Crystal record: BaHgPbSe3 (P-6)

BaHgPbSe3 was derived from CaHgGeSe3 (P-6; itself a randomly generated crystal) by replacing Ge by Pb, then replacing Ca by Ba.

Method
Structure relaxed by PBE in the program VASP. Also run on that structure: the hybrid PBE0@PBE (GPAW).

Computing times, on virtual CPUs of a shared server
Method | k-points | One run
PBE (VASP) | 6×6×8 | not given
PBE0@PBE (GPAW) | 3×3×5 | 2.3 min on 4 CPUs
One run is the wall time to compute the 6-atom cell from scratch, at fixed geometry with those k-points, plus any analysis of its bands, orbitals and charges, which differs between methods.

A machine-learned potential finds that this structure, once disturbed, distorts and gains at least 163 meV per atom. Spin-orbit coupling is left out of the properties listed below, though the crystal holds Hg and Pb. In PBE, the valence edge lies off the points of symmetry and was only roughly located, which at times puts the hole mass 10% or more off.

Properties
Band gap (eV): PBE gives 0.92, PBE0@PBE gives 2.07
Formation energy (eV/atom): PBE gives −0.559
Volume per atom (Å³): PBE gives 42.88
Harmonic-mean electron mass (m_e): PBE gives 0.677
Harmonic-mean hole mass (m_e): PBE gives 0.88

In PBE the gap is indirect; the valence edge is mainly Se p; the conduction edge is mainly Se p. The machine-learned potential SevenNet-0 has no result, as it relaxes the crystal to another structure.

Structure
The crystal is hexagonal (P-6). Its primitive cell in extended XYZ format, in Å:
6
Lattice="7.6228 0 0 -3.8114 6.6016 0 0 0 5.1122" pbc="T T T"
Ba 0 0 2.556
Pb 3.811 2.201 0
Se 2.076 0.259 0
Se 6.361 1.668 0
Se 2.998 4.675 0
Hg 0 4.401 2.556

Pb has 3 Se at 2.60 Å.